Relaxed surfaces of ZrIr (Pm-3m)

Miller indices refer to the conventional cell with roughly a = 3.3 Å. A slab's termination, or an adsorbate's site, needn't be the most stable one. Unless it was free, the lattice is the bulk crystal's, which may come from another functional.

A (100) slab (10 Ir and 10 Zr atoms), relaxed in r2SCAN with the first 10 atoms held:
20
Lattice="4.6575 0 0 0 4.6575 0 0 0 31.4668" pbc="T T F"
Zr 0 0 12.44
Zr 2.329 2.329 12.44
Ir 2.329 0 14.087
Ir 0 2.329 14.087
Zr 0 0 15.733
Zr 2.329 2.329 15.733
Ir 2.329 0 17.38
Ir 0 2.329 17.38
Zr 0 0 19.027
Zr 2.329 2.329 19.027
Ir 2.329 0 7.785
Zr 0 0 9.07
Zr 2.329 2.329 9.07
Ir 0 2.329 10.484
Ir 2.329 0 11.044
Ir 0 2.329 20.423
Ir 2.329 0 20.983
Zr 0 0 22.397
Zr 2.329 2.329 22.397
Ir 0 2.329 23.682

A (100) slab with Zr beyond the crystal's formula (4 Ir and 5 Zr atoms), relaxed in r2SCAN:
9
Lattice="3.2934 0 0 0 3.2934 0 0 0 28.1735" pbc="T T F"
Zr 0 0 7.746
Ir 1.647 1.647 9.198
Zr 0 0 10.859
Ir 1.647 1.647 12.501
Zr 0 0 14.087
Ir 1.647 1.647 15.672
Zr 0 0 17.315
Ir 1.647 1.647 18.975
Zr 0 0 20.428
